Relaxed structures: F-43m GaP(110) on Fd-3m Si(110)

3 cells of GaP(110) on 3 of Si(110), with [1-1-2] along [1-1-2]; the film is strained by −0.1% and −0.1% in the plane and +0.2% along its normal. The learned potential PET-MAD placed the film on the substrate, for up to three pairs of terminations. DFT then relaxed up to 6 Å on each side of the interface, with the rest of the substrate held and the rest of the film rigid, and the same atoms of each slab alone.

The interface (30 Ga, 6 H, 30 P and 72 Si atoms), relaxed in r2SCAN+rVV10:
138
Lattice="3.8403 5.431 0 -7.6806 5.431 0 0 0 56" pbc="T T F"
H 0.008 2.223 7.092
H -5.749 4.58 7.092
H -1.909 4.58 7.092
H 1.932 4.58 7.092
H -3.832 7.654 7.092
H 0.008 7.654 7.092
Si 0.008 1.355 8.309
Si -5.753 5.451 8.308
Si -1.913 5.451 8.308
Si 1.927 5.451 8.308
Si -3.832 6.786 8.309
Si 0.008 6.786 8.309
Si -3.835 2.723 10.209
Si 0.006 2.723 10.209
Si -5.754 4.077 10.207
Si -1.914 4.077 10.207
Si 1.927 4.077 10.207
Si -3.835 8.154 10.209
Si 0.004 1.359 12.121
Si -5.758 5.435 12.122
Si -1.918 5.435 12.122
Si 1.922 5.435 12.122
Si -3.836 6.79 12.121
Si 0.004 6.79 12.121
Si -3.84 2.716 14.036
Si 0 2.716 14.036
Si -5.76 4.073 14.036
Si -1.92 4.073 14.036
Si 1.92 4.073 14.036
Si -3.84 8.146 14.036
Si 0 1.358 15.956
Si -5.76 5.431 15.956
Si -1.92 5.431 15.956
Si 1.92 5.431 15.956
Si -3.84 6.789 15.956
Si 0 6.789 15.956
Si -3.84 2.716 17.876
Si 0 2.716 17.876
Si -5.76 4.073 17.876
Si -1.92 4.073 17.876
Si 1.92 4.073 17.876
Si -3.84 8.146 17.876
Si 0 1.358 19.796
Si -5.76 5.431 19.796
Si -1.92 5.431 19.796
Si 1.92 5.431 19.796
Si -3.84 6.789 19.796
Si 0 6.789 19.796
Si -3.84 2.716 21.716
Si 0 2.716 21.716
Si -5.76 4.073 21.716
Si -1.92 4.073 21.716
Si 1.92 4.073 21.716
Si -3.84 8.146 21.716
Si 0 1.358 23.636
Si -5.76 5.431 23.636
Si -1.92 5.431 23.636
Si 1.92 5.431 23.636
Si -3.84 6.789 23.636
Si 0 6.789 23.636
Si -0.048 2.704 25.543
Si -5.722 4.077 25.511
Si 1.891 4.029 25.563
Si -1.937 4.093 25.578
Si 0.012 8.132 25.554
Si -3.808 8.171 25.587
Si -0.08 1.206 27.347
Si -5.691 5.568 27.293
Si 1.83 5.326 27.513
Si -1.912 5.433 27.535
Si 0.001 6.793 27.486
Si -3.771 6.877 27.569
Si -0.073 2.476 29.246
Si -5.65 4.313 29.176
Si -3.897 2.766 29.361
Si 1.792 3.944 29.448
Si -1.893 3.969 29.402
Si -3.747 8.399 29.43
P 0.014 1.52 31.355
P -1.389 4.914 31.431
Ga -6.006 5.256 31.354
Ga -0.862 7.21 31.388
Ga 0.716 3.838 31.624
P -2.926 8.37 31.576
Ga -1.394 0.985 33.271
Ga -2.772 4.445 33.309
P -4.746 5.715 33.318
P 0.433 7.619 33.318
P 1.867 4.147 33.549
Ga -4.131 7.959 33.475
P -0.16 1.349 35.256
Ga 0.441 3.612 35.316
P -1.497 4.921 35.251
Ga -5.973 5.332 35.279
Ga -0.808 7.169 35.275
P -2.748 8.493 35.297
P 1.735 4.015 37.204
Ga -2.745 4.468 37.204
P -4.665 5.825 37.204
Ga 2.375 6.278 37.204
P 0.455 7.636 37.204
Ga -4.025 8.088 37.204
P -0.185 1.3 39.128
Ga 0.455 3.562 39.128
P -1.465 4.92 39.128
Ga -5.946 5.373 39.128
Ga -0.825 7.183 39.128
P -2.745 8.541 39.128
P 1.735 4.015 41.053
Ga -2.745 4.468 41.053
P -4.665 5.825 41.053
Ga 2.375 6.278 41.053
P 0.455 7.636 41.053
Ga -4.025 8.088 41.053
P -0.185 1.3 42.977
Ga 0.455 3.562 42.977
P -1.465 4.92 42.977
Ga -5.946 5.373 42.977
Ga -0.825 7.183 42.977
P -2.745 8.541 42.977
P 1.716 4.005 44.913
Ga -2.756 4.461 44.875
P -4.684 5.815 44.913
Ga 2.364 6.271 44.875
P 0.436 7.625 44.913
Ga -4.036 8.081 44.875
P -0.184 1.291 46.807
P -1.464 4.912 46.807
P -2.744 8.533 46.807
Ga 0.46 3.556 46.892
Ga -5.941 5.367 46.892
Ga -0.82 7.177 46.892
Ga -3.103 4.331 48.345
Ga 2.017 6.142 48.345
Ga -4.384 7.952 48.345
P 1.589 3.953 48.945
P -4.812 5.763 48.945
P 0.308 7.573 48.945

The strained slab of F-43m GaP(110) alone (30 Ga and 30 P atoms), relaxed in r2SCAN+rVV10:
60
Lattice="3.8403 5.431 0 -7.6806 5.431 0 0 0 30.72" pbc="T T F"
P -0.336 1.244 6.505
P -1.615 4.864 6.506
P -2.896 8.485 6.506
Ga 0.094 3.433 7.107
Ga -6.307 5.244 7.106
Ga -1.185 7.054 7.107
P 1.734 4.012 8.643
Ga -2.744 4.467 8.559
P -4.667 5.822 8.643
Ga 2.376 6.277 8.558
P 0.454 7.633 8.644
Ga -4.025 8.087 8.557
P -0.209 1.294 10.537
P -1.488 4.914 10.537
P -2.77 8.535 10.537
Ga 0.44 3.561 10.574
Ga -5.96 5.371 10.574
Ga -0.839 7.181 10.574
P 1.732 4.021 12.473
Ga -2.749 4.473 12.473
P -4.669 5.831 12.473
Ga 2.372 6.284 12.473
P 0.452 7.642 12.473
Ga -4.029 8.094 12.473
P -0.188 1.305 14.398
Ga 0.452 3.568 14.398
P -1.469 4.926 14.398
Ga -5.949 5.379 14.398
Ga -0.828 7.189 14.398
P -2.749 8.547 14.398
P 1.732 4.021 16.322
Ga -2.749 4.473 16.322
P -4.669 5.831 16.322
Ga 2.372 6.284 16.322
P 0.452 7.642 16.322
Ga -4.029 8.094 16.322
P -0.188 1.305 18.247
Ga 0.452 3.568 18.247
P -1.469 4.926 18.247
Ga -5.949 5.379 18.247
Ga -0.828 7.189 18.247
P -2.749 8.547 18.247
Ga -2.759 4.467 20.145
Ga 2.361 6.277 20.145
Ga -4.039 8.087 20.145
P 1.713 4.011 20.183
P -4.687 5.821 20.183
P 0.433 7.631 20.183
P -0.187 1.297 22.077
P -1.467 4.918 22.077
P -2.747 8.539 22.077
Ga 0.457 3.562 22.162
Ga -5.944 5.372 22.162
Ga -0.824 7.183 22.162
Ga -3.107 4.337 23.615
Ga 2.014 6.148 23.615
Ga -4.387 7.958 23.615
P 1.585 3.958 24.215
P -4.815 5.769 24.215
P 0.305 7.579 24.215
